Relaxed structures: P63/mmc La(0001) on Fm-3m CaO(100)

7 cells of La(0001) on 8 of CaO(100), with [1-100] along [011]; the film is strained by +4.3% and +3.3% in the plane and −2.9% along its normal. The learned potential PET-MAD placed the film on the substrate, for up to three pairs of terminations. DFT then relaxed up to 6 Å on each side of the interface, with the rest of the substrate held and the rest of the film rigid, and the same atoms of each slab alone.

The strained slab of P63/mmc La(0001) alone (La28), relaxed in r2SCAN+rVV10:
28
Lattice="-6.7783 0 0 -3.3892 -13.5567 0 0 0 21.6" pbc="T T F"
La -8.808 -13.383 6.483
La -5.419 -11.446 6.483
La -8.808 -9.51 6.483
La -5.419 -7.573 6.483
La -2.029 -5.636 6.483
La -5.419 -3.7 6.483
La -2.029 -1.763 6.483
La -6.578 -13.391 9.284
La -3.188 -11.455 9.284
La -6.577 -9.518 9.284
La -3.188 -7.581 9.284
La -6.577 -5.645 9.284
La -3.188 -3.708 9.284
La -6.577 -1.771 9.284
La -8.764 -13.42 12.331
La -5.375 -11.483 12.331
La -8.764 -9.546 12.331
La -5.375 -7.61 12.331
La -1.986 -5.673 12.331
La -5.375 -3.736 12.331
La -1.986 -1.8 12.331
La -4.242 -13.406 15.019
La -7.631 -11.47 15.019
La -4.242 -9.533 15.019
La -7.631 -7.596 15.019
La -4.242 -5.66 15.019
La -7.631 -3.723 15.019
La -4.242 -1.786 15.019
